Relaxed structures from a DFT study of an N vacancy near the interface of Al2O3 on Al0.25Ga0.75N(0001)

They can include metastable forms and reference structures, such as a clean host or a free molecule. Learned potentials proposed many of the starting structures, and made any amorphous part.

A periodic cell (Al71Ga56H4N74O79, net moment 1 μB), relaxed in r2SCAN:
284
Lattice="11.4785 0 0 -0.4415 11.47 0 -0.3357 -0.4538 23.5157" pbc="T T T"
N 3.488 0.891 0.012
N 5.571 3.181 0.024
N 8.719 2.402 0.147
N 2.519 4.003 0.11
N 10.949 4.792 0.143
N 7.84 5.496 0.059
N 0.795 10.093 0.06
N 0.352 1.685 0.197
N 4.705 6.294 0.203
N 6.915 8.6 0.18
N 6.531 0.168 0.314
N 1.732 7.083 0.277
N 10.039 7.845 0.317
N 3.944 9.333 0.255
N 9.111 10.929 0.319
Al 5.17 1.461 0.729
Ga 2.176 2.182 0.729
Ga 7.344 3.722 0.694
Ga 10.47 2.998 0.768
Ga 4.314 4.467 0.767
Ga 1.225 5.258 0.823
Ga 9.564 6.006 0.823
Ga 6.535 6.769 0.784
Ga 2.56 10.627 0.766
Ga 10.952 11.342 0.811
Al 8.279 0.722 0.882
Al 3.482 7.579 0.853
Ga 0.351 8.355 0.856
Ga 8.664 9.098 0.898
Al 5.662 9.841 0.865
N 5.168 1.395 2.671
N 2.151 2.169 2.702
N 10.512 2.967 2.712
N 7.394 3.727 2.686
N 4.312 4.49 2.723
N 6.52 6.8 2.736
N 3.395 7.561 2.736
N 5.658 9.894 2.748
N 2.549 10.67 2.724
N 8.236 0.684 2.758
N 1.239 5.305 2.767
N 9.608 6.015 2.769
N 0.392 8.306 2.794
N 8.722 9.092 2.813
N 10.945 11.371 2.752
Al 6.501 0.184 3.344
Al 3.442 0.933 3.341
Ga 5.635 3.195 3.326
Ga 0.364 1.696 3.362
Ga 8.73 2.475 3.362
Ga 2.548 3.975 3.353
Ga 10.947 4.746 3.388
Ga 7.827 5.502 3.366
Ga 4.75 6.283 3.359
Al 1.682 7.047 3.384
Ga 10.066 7.809 3.389
Ga 6.95 8.581 3.411
Ga 3.868 9.366 3.356
Ga 0.806 10.115 3.403
Ga 9.16 10.893 3.399
N 6.524 0.177 5.245
N 3.409 0.893 5.261
N 0.317 1.719 5.321
N 8.787 2.474 5.319
N 5.649 3.211 5.283
N 2.55 3.973 5.306
N 10.931 4.702 5.347
N 7.813 5.543 5.318
N 4.799 6.312 5.317
N 1.67 7.034 5.281
N 10.038 7.838 5.339
N 3.844 9.386 5.309
N 6.992 8.561 5.363
N 0.83 10.125 5.35
N 9.174 10.836 5.351
Ga 8.287 0.678 5.935
Ga 5.183 1.428 5.906
Ga 2.101 2.189 5.948
Ga 7.419 3.73 5.926
Ga 4.327 4.503 5.902
Ga 9.61 6.024 5.925
Al 6.533 6.804 5.916
Ga 3.434 7.579 5.926
Ga 0.351 8.324 5.944
Al 8.738 9.083 5.937
Ga 5.639 9.87 5.927
Al 2.555 10.627 5.929
Ga -0.087 -0.085 5.968
Al 10.508 2.954 5.953
Ga 1.228 5.252 5.957
N 4.28 4.487 7.846
N 6.541 6.804 7.805
N 8.763 9.093 7.834
N 2.577 10.606 7.842
N -0.049 -0.056 7.93
N 8.292 0.705 7.895
N 5.165 1.442 7.865
N 2.071 2.218 7.947
N 10.511 2.896 7.865
N 7.449 3.695 7.879
N 1.265 5.219 7.937
N 9.631 6.008 7.87
N 3.444 7.624 7.884
N 0.358 8.312 7.896
N 5.595 9.882 7.88
Ga 4.768 6.292 8.421
Ga 6.973 8.616 8.444
Ga 6.508 0.206 8.534
Ga 3.414 0.92 8.475
Al 8.759 2.446 8.467
Ga 5.64 3.222 8.466
Al 2.584 3.964 8.485
Ga 10.919 4.711 8.506
Ga 7.852 5.519 8.468
Ga 1.689 7.049 8.514
Ga 10.069 7.789 8.515
Al 3.871 9.379 8.48
Ga 0.813 10.089 8.547
Ga 9.2 10.879 8.504
Al 0.338 1.681 8.553
N 4.777 6.272 10.348
N 8.791 2.468 10.353
N 5.629 3.27 10.384
N 2.668 3.957 10.402
N 7.839 5.544 10.421
N 6.951 8.69 10.383
N 3.868 9.435 10.384
N 6.482 0.22 10.482
O 3.299 0.84 10.488
N 0.32 1.671 10.511
N 10.893 4.681 10.482
N 1.71 7.023 10.498
N 10.08 7.753 10.469
N 0.868 10.038 10.52
N 9.232 10.869 10.456
Ga 7.424 3.73 10.915
Ga 1.246 5.195 10.889
Ga 6.52 6.859 10.949
Al 4.401 4.543 10.975
Ga 3.51 7.6 10.971
Ga 8.76 9.096 11.008
Al 5.624 9.923 10.975
Ga 8.307 0.677 11.058
Ga 2.074 2.249 11.112
Al 10.465 2.921 11.05
Al 2.555 10.587 11.134
Ga -0.05 -0.197 11.194
Ga 9.568 5.998 11.17
Ga 0.354 8.244 11.168
Ga 5.345 1.593 11.444
H 8.366 0.724 12.594
O 1.109 4.995 12.726
O 6.616 7.283 12.735
O 5.396 9.878 12.721
O 7.331 3.396 12.761
O 4.694 4.692 12.76
O 3.899 7.473 12.78
O 9.072 8.932 12.839
O 10.387 2.969 12.892
O 2.608 10.805 12.93
O 1.849 2.428 12.98
O 9.059 6.076 13.034
O -0.237 10.686 12.996
O 0.228 7.841 13.091
Al 5.628 3.295 13.599
Al 8.172 7.606 13.553
Al 8.732 2.842 13.74
Al 0.458 3.591 13.676
Al 5.35 8.269 13.683
Al 3.997 6.019 13.782
Al 0.824 6.345 13.823
Al 4.216 10.723 13.766
Al 10.574 9.171 13.963
Al 1.121 11.138 14.201
O 8.622 1.28 14.634
Al 2.699 2.395 14.553
O 2.416 6.143 14.643
O -0.307 5.175 14.691
O 6.969 8.53 14.743
O 5.434 0.488 14.76
O 4.11 3.466 14.842
Al 9.331 5.668 14.807
O 5.093 6.745 14.929
O 4.297 9.327 14.85
O 0.361 0.789 15.032
O 9.645 7.56 15.003
O 2.934 0.723 15.133
O 6.628 2.925 15.085
O 8.99 3.931 15.063
O 0.723 9.639 15.138
O 9.435 10.183 15.125
Al 10.103 0.44 15.249
O 1.253 3.158 15.3
Al 6.967 1.101 15.416
O 7.53 5.855 15.536
Al 7.951 9.556 15.832
Al 6.5 7.227 16.012
Al 7.463 4.142 16.168
Al 4.431 0.774 16.339
Al 2.402 6.412 16.397
O 7.174 11.009 16.375
Al -0.174 4.942 16.497
Al 4.056 9.068 16.538
Al 0.544 1.887 16.552
Al 4.355 3.886 16.591
O 2.552 8.149 16.704
O 10.274 1.309 16.759
O 9.725 5.741 16.839
O 0.744 6.346 16.812
Al 0.98 9.094 16.784
Al 9.625 7.531 16.91
O 6.087 1.35 17.02
O 7.965 8.19 16.972
O 3.767 2.307 17.137
O 5.921 4.44 17.24
O 5.311 7.962 17.216
O 3.242 5.135 17.268
O 10.782 8.822 17.321
O 3.941 10.682 17.29
O -0.114 3.441 17.41
O 8.477 3.744 17.654
Al 7.099 0.294 17.912
Al 9.531 2.385 17.916
O 1.462 1.313 17.999
O 1.556 9.804 18.371
O 8.439 1.108 18.616
Al 9.046 5.285 18.578
Al 3.288 2.259 18.849
O 9.694 7.152 18.878
Al 5.058 7.597 18.94
Al 10.254 9.223 19.005
Al 1.507 -0.084 19.108
Al 5.878 4.562 19.077
O 5.873 10.715 19.088
O 2.1 3.607 19.192
Al 2.913 5.239 19.246
O 8.654 10.047 19.186
Al 4.059 10.576 19.215
O -0.652 10.94 19.207
Al 0.274 3.379 19.281
O 10.684 4.881 19.342
O 4.633 5.931 19.285
O 1.671 6.572 19.337
O 3.73 8.737 19.258
O 10.517 2.109 19.398
Al 9.817 0.411 19.537
O 3.383 0.536 19.454
O 4.788 3.196 19.528
Al 1.937 8.374 19.534
O 7.518 5.138 19.582
Al -0.198 6.589 19.691
Al 7.089 9.621 19.721
O 6.488 8.023 19.797
O 0.11 8.43 19.96
O 1.577 -0.344 21.02
O 6.713 2.017 21.204
O 0.519 3.54 21.181
O 3.027 5.048 21.165
O 3.965 10.536 21.184
O 9.286 0.546 21.267
O 2.04 8.586 21.349
O 3.381 2.212 21.404
Al 5.22 2.856 21.44
O 5.777 4.689 21.405
O 10.773 6.25 21.429
O 8.941 3.777 21.456
Al 7.58 5.054 21.531
O 7.221 9.692 21.489
Al 3.168 0.381 21.561
O 8 6.851 21.6
O 4.81 7.563 21.587
O 10 9.197 21.599
Al 0.465 9.521 21.637
Al 2.214 3.563 21.747
Al 8.326 2.048 21.773
Al 10.588 4.447 21.78
Al 6.612 8.003 21.756
Al 4.451 5.82 21.858
Al 3.661 8.928 21.91
Al 9.613 7.455 22.009
Al 8.738 10.41 22.018
H 0.009 1.206 22.691
H 6.225 -0.307 22.803
H 1.369 6.648 22.771

A periodic cell (Al71Ga56H4N74O79, charge -4, net moment 1 μB), relaxed in r2SCAN:
284
Lattice="11.4785 0 0 -0.4415 11.47 0 -0.3357 -0.4538 23.5157" pbc="T T T"
N 5.582 3.174 0.008
N 7.848 5.494 0.043
N 0.8 10.089 0.034
N 8.725 2.395 0.128
N 2.53 3.996 0.107
N 10.954 4.8 0.09
N 0.36 1.681 0.168
N 4.718 6.29 0.17
N 6.926 8.591 0.162
N 3.955 9.329 0.231
N 6.542 0.161 0.29
N 1.746 7.077 0.251
N 10.045 7.843 0.307
N 9.112 10.918 0.307
Al 5.18 1.454 0.71
Ga 2.185 2.173 0.715
Ga 10.483 3.006 0.733
Ga 7.354 3.717 0.679
Ga 4.325 4.463 0.75
Ga 2.567 10.62 0.745
Ga 1.225 5.252 0.799
Ga 9.578 5.998 0.803
Ga 6.542 6.759 0.769
Al 3.494 7.568 0.825
Ga 0.363 8.346 0.836
Al 5.672 9.831 0.842
Ga 10.959 11.339 0.788
Al 8.288 0.717 0.866
Ga 8.671 9.087 0.891
N 5.185 1.375 2.642
N 8.253 0.669 2.735
N 2.167 2.151 2.678
N 10.529 2.956 2.681
N 7.408 3.712 2.663
N 4.325 4.474 2.699
N 1.251 5.29 2.744
N 6.531 6.779 2.718
N 3.408 7.537 2.706
N 5.677 9.872 2.716
N 2.563 10.651 2.694
N 10.958 11.356 2.722
N 9.621 5.998 2.75
N 0.408 8.284 2.771
N 8.737 9.072 2.8
Al 6.518 0.161 3.323
Al 3.457 0.913 3.323
Ga 0.38 1.681 3.349
Ga 8.748 2.462 3.345
Ga 5.648 3.178 3.31
Ga 2.562 3.956 3.344
Ga 3.884 9.341 3.33
Ga 10.964 4.73 3.381
Ga 7.842 5.483 3.359
Ga 4.761 6.26 3.355
Al 1.697 7.026 3.374
Ga 10.085 7.788 3.385
Ga 6.965 8.558 3.401
Ga 0.818 10.096 3.381
Ga 9.179 10.873 3.385
N 6.557 0.131 5.203
N 3.431 0.86 5.216
N 5.666 3.184 5.249
N 0.336 1.692 5.291
N 8.807 2.452 5.29
N 2.57 3.943 5.282
N 10.953 4.679 5.332
N 7.832 5.508 5.306
N 4.816 6.274 5.303
N 1.689 7.004 5.265
N 10.061 7.806 5.328
N 7.016 8.517 5.34
N 3.871 9.344 5.26
N 0.847 10.094 5.309
N 9.202 10.798 5.324
Ga 8.317 0.647 5.908
Ga 5.206 1.386 5.886
Al 10.533 2.927 5.943
Ga 7.426 3.692 5.929
Ga 4.341 4.458 5.913
Ga 9.628 5.992 5.932
Al 6.549 6.765 5.916
Ga 3.454 7.551 5.929
Al 8.758 9.05 5.931
Ga 5.655 9.828 5.91
Al 2.582 10.594 5.903
Ga -0.055 -0.112 5.959
Ga 2.134 2.147 5.97
Ga 1.257 5.216 5.968
Ga 0.379 8.302 5.951
N 2.603 10.499 7.746
N 8.359 0.668 7.839
N 5.246 1.375 7.783
N 10.526 2.879 7.835
N 4.297 4.422 7.846
N 6.555 6.747 7.794
N 8.78 9.052 7.817
N 5.62 9.808 7.837
N -0.01 -0.089 7.899
N 2.089 2.178 7.899
N 7.455 3.649 7.873
N 1.29 5.181 7.934
N 9.639 5.975 7.869
N 3.469 7.565 7.868
N 0.379 8.28 7.892
Ga 4.776 6.229 8.436
Ga 6.986 8.56 8.448
Ga 6.573 0.135 8.479
Al 8.786 2.407 8.45
Ga 5.634 3.12 8.483
Al 2.597 3.877 8.53
Ga 10.943 4.68 8.51
Ga 7.858 5.465 8.482
Ga 1.714 7.012 8.526
Ga 10.093 7.759 8.515
Al 3.879 9.34 8.491
Ga 0.89 10.081 8.547
Ga 9.25 10.845 8.487
Al 0.377 1.659 8.55
Ga 3.491 0.801 8.69
N 8.793 2.438 10.327
N 4.775 6.195 10.345
N 6.693 0.054 10.375
N 5.578 3.094 10.422
N 2.656 3.889 10.43
N 7.825 5.452 10.432
N 6.977 8.585 10.376
N 3.889 9.374 10.379
N 9.308 10.809 10.419
N 0.218 1.679 10.454
N 10.899 4.679 10.477
N 1.716 6.993 10.492
N 10.108 7.727 10.464
N 0.953 10.067 10.507
Ga 7.373 3.602 10.887
Ga 1.281 5.139 10.904
Ga 8.384 0.617 11.021
Al 10.461 2.921 11.03
Al 4.386 4.442 11.003
Ga 6.505 6.774 10.975
Ga 3.519 7.565 11.009
Ga 8.776 9.067 10.973
Al 5.639 9.856 10.958
Ga 0.025 -0.17 11.142
Ga 5.033 1.138 11.098
Ga 0.41 8.286 11.125
Ga 2.112 1.931 11.208
Ga 9.559 5.972 11.16
Al 2.663 10.91 11.16
H 8.517 0.706 12.559
O 4.847 4.794 12.727
O 1.107 5.107 12.743
O 5.424 9.745 12.711
O 7.386 3.342 12.759
O 6.597 7.244 12.753
O 3.833 7.32 12.828
O 9.049 8.97 12.822
O 10.395 3.044 12.876
O 9.022 6.115 13.014
O 2.567 10.718 13.042
O -0.259 10.784 12.99
O 4.643 2.204 13.104
O 1.766 2.606 13.133
O 0.213 7.965 13.067
Al 8.144 7.648 13.541
Al 5.756 3.447 13.553
Al 8.804 2.863 13.725
Al 0.464 3.683 13.705
Al 5.264 8.159 13.677
Al 4.25 10.683 13.682
Al 0.803 6.471 13.798
Al 3.932 5.837 13.93
Al 10.57 9.286 13.887
Al 3.219 2.42 14.087
Al 1.596 -0.222 14.176
O 8.623 1.329 14.652
O -0.385 5.422 14.65
O 2.312 6.268 14.735
O 5.495 0.349 14.796
Al 9.3 5.719 14.795
O 6.95 8.523 14.76
O 4.25 9.277 14.82
O 3.889 4.013 14.89
O 0.367 0.851 15.048
O 5.066 6.722 14.968
O 9.552 7.599 15.018
O 2.981 0.932 15.104
O 6.536 2.986 15.132
O 8.983 3.96 15.062
O 9.44 10.213 15.102
O 0.735 9.76 15.159
Al 10.113 0.469 15.258
Al 6.958 1.116 15.4
O 0.774 3.424 15.46
O 7.507 5.86 15.55
Al 7.971 9.539 15.819
Al 6.472 7.232 16.01
Al 7.45 4.161 16.193
Al 4.429 0.802 16.285
Al -0.161 4.772 16.375
O 7.236 11.013 16.385
Al 0.515 1.95 16.529
Al 2.269 6.411 16.485
Al 3.999 9.055 16.498
Al 4.314 4.03 16.603
O 10.271 1.281 16.8
O 2.463 8.158 16.772
Al 0.965 9.21 16.783
O 9.705 5.709 16.859
Al 9.618 7.501 16.902
O 6.095 1.339 17.012
O 0.684 6.137 17.028
O 7.962 8.203 17.01
O 3.832 2.397 17.103
O 5.275 7.981 17.218
O 5.906 4.519 17.279
O 10.793 8.802 17.306
O 3.899 10.689 17.253
O 3.24 5.241 17.385
O -0.28 3.42 17.579
O 8.44 3.712 17.68
Al 7.126 0.298 17.891
O 1.483 1.371 17.985
Al 9.571 2.399 17.954
O 1.557 9.869 18.383
O 8.439 1.115 18.642
Al 9.055 5.262 18.566
Al 3.268 2.287 18.775
O 9.713 7.16 18.887
Al 5.042 7.609 18.933
Al 10.25 9.213 18.981
Al 1.493 -0.031 19.104
Al 5.875 4.582 19.098
O 5.867 10.714 19.053
O 2.084 3.622 19.2
O 8.656 10.04 19.197
Al 4.044 10.601 19.16
O -0.657 10.941 19.177
Al 0.252 3.363 19.331
Al 2.901 5.259 19.266
O 3.725 8.76 19.259
O 3.388 0.575 19.434
O 4.638 5.957 19.374
O 1.685 6.602 19.408
Al 9.807 0.395 19.544
O 10.512 2.069 19.494
O 4.775 3.213 19.537
O 10.62 4.859 19.512
Al 1.934 8.407 19.518
O 7.524 5.149 19.59
Al -0.182 6.595 19.672
Al 7.078 9.62 19.696
O 6.484 8.021 19.784
O 0.117 8.46 19.943
O 1.569 -0.308 21.006
O 6.71 2.003 21.191
O 0.534 3.523 21.205
O 3.024 5.043 21.178
O 3.969 10.559 21.158
O 9.264 0.524 21.272
O 2.044 8.63 21.334
O 3.394 2.214 21.422
Al 5.218 2.851 21.421
O 5.791 4.681 21.4
O 10.827 6.308 21.446
Al 3.175 0.396 21.542
O 8.926 3.772 21.458
Al 7.589 5.055 21.523
O 7.206 9.691 21.47
O 8.014 6.856 21.588
O 4.814 7.582 21.582
O 9.998 9.204 21.588
Al 0.463 9.539 21.613
Al 10.586 4.48 21.694
Al 6.617 8.001 21.74
Al 8.326 2.043 21.755
Al 2.224 3.555 21.75
Al 4.463 5.828 21.816
Al 3.669 8.95 21.885
Al 9.627 7.466 22.001
Al 8.725 10.396 22.01
H 0.024 1.205 22.661
H 1.368 6.638 22.746
H 6.237 -0.31 22.78
N 3.164 0.428 23.508

A periodic cell (Al71Ga56H4N74O79, charge -3), relaxed in r2SCAN:
284
Lattice="11.4785 0 0 -0.4415 11.47 0 -0.3357 -0.4538 23.5157" pbc="T T T"
N 3.494 0.884 -0.001
N 5.582 3.175 0.019
N 0.798 10.089 0.04
N 8.727 2.396 0.133
N 2.529 3.997 0.109
N 10.953 4.798 0.09
N 7.849 5.494 0.052
N 0.359 1.68 0.171
N 4.719 6.29 0.172
N 6.928 8.59 0.165
N 3.953 9.33 0.231
N 6.541 0.161 0.289
N 1.742 7.078 0.252
N 10.045 7.841 0.308
N 9.112 10.916 0.306
Al 5.179 1.453 0.713
Ga 2.184 2.175 0.715
Ga 10.482 3.007 0.734
Ga 7.354 3.716 0.68
Ga 4.325 4.465 0.75
Ga 2.567 10.619 0.744
Ga 1.223 5.252 0.797
Ga 9.579 5.997 0.803
Ga 6.541 6.759 0.77
Al 3.494 7.568 0.824
Ga 0.361 8.345 0.836
Al 5.672 9.831 0.841
Ga 10.955 11.337 0.788
Al 8.289 0.716 0.866
Ga 8.672 9.086 0.89
N 5.185 1.375 2.643
N 8.254 0.668 2.734
N 2.164 2.152 2.675
N 10.528 2.958 2.679
N 7.408 3.712 2.663
N 4.325 4.475 2.698
N 1.25 5.289 2.74
N 9.622 5.997 2.748
N 6.531 6.778 2.717
N 3.408 7.536 2.704
N 5.677 9.872 2.715
N 2.562 10.649 2.692
N 10.958 11.356 2.719
N 0.406 8.285 2.768
N 8.737 9.071 2.797
Al 6.518 0.161 3.324
Al 3.456 0.913 3.323
Ga 0.379 1.681 3.348
Ga 8.747 2.461 3.345
Ga 5.648 3.178 3.311
Ga 2.562 3.957 3.343
Ga 3.884 9.341 3.329
Ga 10.964 4.73 3.381
Ga 7.842 5.483 3.359
Ga 4.76 6.261 3.355
Al 1.697 7.026 3.373
Ga 10.084 7.788 3.384
Ga 6.963 8.558 3.401
Ga 0.817 10.096 3.381
Ga 9.178 10.873 3.385
N 6.554 0.134 5.201
N 3.429 0.862 5.213
N 5.663 3.187 5.246
N 0.334 1.693 5.285
N 8.805 2.454 5.285
N 2.567 3.945 5.276
N 10.952 4.681 5.326
N 7.831 5.509 5.3
N 4.813 6.275 5.299
N 1.687 7.005 5.261
N 10.06 7.806 5.322
N 7.014 8.519 5.336
N 3.869 9.345 5.255
N 0.843 10.094 5.304
N 9.2 10.801 5.319
Ga 8.314 0.649 5.909
Ga 5.204 1.387 5.889
Al 10.531 2.928 5.943
Ga 7.423 3.693 5.93
Ga 4.339 4.46 5.913
Ga 9.626 5.994 5.932
Al 6.547 6.766 5.915
Ga 3.452 7.552 5.929
Al 8.757 9.052 5.93
Ga 5.653 9.83 5.91
Al 2.579 10.593 5.901
Ga -0.057 -0.11 5.96
Ga 2.132 2.149 5.97
Ga 1.255 5.218 5.969
Ga 0.378 8.303 5.952
N 2.599 10.495 7.74
N 8.357 0.67 7.836
N 5.241 1.376 7.784
N 10.524 2.881 7.831
N 4.295 4.425 7.842
N 6.554 6.748 7.79
N 8.779 9.053 7.813
N 5.619 9.809 7.834
N -0.012 -0.087 7.894
N 2.086 2.181 7.894
N 7.453 3.652 7.869
N 1.287 5.183 7.929
N 9.637 5.976 7.865
N 3.468 7.565 7.864
N 0.376 8.281 7.888
Ga 4.775 6.231 8.437
Ga 6.985 8.562 8.448
Ga 6.57 0.137 8.482
Al 8.784 2.409 8.451
Ga 5.632 3.122 8.484
Al 2.595 3.88 8.529
Ga 10.941 4.682 8.511
Ga 7.856 5.467 8.483
Ga 1.713 7.014 8.526
Ga 10.091 7.761 8.516
Al 3.877 9.341 8.491
Ga 0.888 10.082 8.548
Ga 9.248 10.846 8.489
Al 0.375 1.661 8.551
Ga 3.482 0.797 8.688
N 8.791 2.443 10.326
N 4.773 6.199 10.344
N 6.691 0.059 10.377
N 5.577 3.101 10.42
N 2.654 3.893 10.427
N 7.823 5.455 10.429
N 6.976 8.588 10.375
N 3.888 9.377 10.376
N 9.307 10.812 10.418
N 0.216 1.681 10.452
N 10.898 4.682 10.474
N 1.714 6.995 10.489
N 10.106 7.729 10.462
N 0.95 10.069 10.505
Ga 7.373 3.606 10.891
Ga 1.279 5.141 10.906
Ga 8.384 0.621 11.023
Al 10.46 2.924 11.031
Al 4.384 4.447 11.004
Ga 6.503 6.777 10.976
Ga 3.518 7.569 11.01
Ga 8.774 9.07 10.974
Al 5.637 9.859 10.959
Ga 0.024 -0.167 11.143
Ga 5.034 1.152 11.104
Ga 0.409 8.287 11.126
Ga 2.11 1.935 11.209
Ga 9.558 5.975 11.16
Al 2.661 10.916 11.155
H 8.52 0.712 12.561
O 4.844 4.795 12.727
O 1.104 5.109 12.744
O 5.418 9.749 12.712
O 7.387 3.348 12.761
O 6.596 7.248 12.752
O 3.83 7.321 12.828
O 9.049 8.973 12.822
O 10.395 3.048 12.876
O 9.022 6.118 13.011
O 2.57 10.727 13.038
O -0.257 10.788 12.99
O 4.651 2.202 13.102
O 1.768 2.608 13.134
O 0.213 7.968 13.065
Al 8.143 7.652 13.542
Al 5.756 3.451 13.557
Al 8.805 2.865 13.728
Al 0.465 3.684 13.708
Al 5.262 8.16 13.677
Al 4.247 10.682 13.689
Al 0.803 6.475 13.8
Al 3.931 5.839 13.931
Al 10.57 9.291 13.885
Al 3.224 2.417 14.085
Al 1.598 -0.22 14.178
O 8.625 1.331 14.657
O -0.384 5.429 14.658
O 2.311 6.267 14.741
O 5.496 0.348 14.8
Al 9.3 5.72 14.791
O 6.949 8.525 14.762
O 4.246 9.276 14.823
O 3.894 4.009 14.89
O 5.065 6.724 14.969
O 9.548 7.599 15.02
O 0.368 0.851 15.055
O 2.983 0.932 15.106
O 6.538 2.988 15.135
O 8.987 3.963 15.066
O 9.442 10.213 15.105
O 0.74 9.761 15.161
Al 10.114 0.469 15.264
Al 6.96 1.118 15.402
O 0.769 3.425 15.465
O 7.509 5.862 15.554
Al 7.97 9.541 15.82
Al 6.471 7.233 16.009
Al 7.454 4.162 16.194
Al 4.43 0.801 16.286
Al -0.164 4.773 16.38
O 7.238 11.016 16.39
Al 0.514 1.952 16.533
Al 2.268 6.407 16.491
Al 3.997 9.053 16.5
Al 4.315 4.029 16.604
O 10.273 1.278 16.809
O 2.463 8.155 16.784
Al 0.966 9.21 16.786
O 9.705 5.711 16.872
Al 9.614 7.502 16.9
O 6.094 1.34 17.016
O 0.686 6.13 17.046
O 7.962 8.21 17.017
O 3.831 2.397 17.108
O 5.273 7.979 17.223
O 5.905 4.52 17.281
O 10.796 8.797 17.311
O 3.897 10.688 17.259
O 3.242 5.239 17.393
O -0.282 3.422 17.588
O 8.438 3.712 17.687
Al 7.124 0.299 17.894
O 1.484 1.378 18
Al 9.569 2.398 17.959
O 1.558 9.869 18.39
Al 9.055 5.262 18.572
O 8.436 1.114 18.652
Al 3.26 2.284 18.773
O 9.712 7.159 18.902
Al 5.041 7.607 18.935
Al 10.25 9.209 18.982
Al 1.491 -0.032 19.109
Al 5.875 4.579 19.095
O 5.866 10.713 19.058
O 2.085 3.62 19.219
O 8.66 10.039 19.217
Al 4.043 10.6 19.159
O -0.657 10.94 19.183
Al 0.252 3.357 19.335
Al 2.9 5.259 19.269
O 3.727 8.759 19.277
O 3.386 0.574 19.448
O 4.638 5.955 19.39
O 1.686 6.602 19.421
Al 9.807 0.393 19.547
O 10.51 2.067 19.503
O 4.776 3.212 19.546
O 10.618 4.854 19.534
Al 1.934 8.407 19.522
O 7.522 5.146 19.599
Al -0.181 6.594 19.675
Al 7.076 9.617 19.695
O 6.482 8.018 19.791
O 0.116 8.463 19.953
O 1.564 -0.305 21.018
O 6.706 1.997 21.207
O 0.532 3.511 21.216
O 3.02 5.047 21.189
O 3.971 10.562 21.171
O 9.268 0.525 21.281
O 2.041 8.63 21.342
O 3.397 2.214 21.436
Al 5.217 2.852 21.419
O 5.791 4.679 21.417
Al 3.175 0.395 21.541
O 8.923 3.77 21.468
Al 7.586 5.053 21.524
O 10.832 6.309 21.456
O 7.202 9.69 21.474
O 8.014 6.853 21.597
O 4.817 7.582 21.594
O 9.999 9.203 21.602
Al 0.462 9.538 21.613
Al 2.225 3.555 21.748
Al 10.585 4.479 21.682
Al 6.617 8 21.739
Al 8.326 2.041 21.756
Al 4.464 5.828 21.813
Al 3.669 8.95 21.883
Al 9.627 7.464 22
Al 8.722 10.393 22.007
H 0.023 1.205 22.666
H 1.365 6.64 22.748
H 6.234 -0.308 22.78
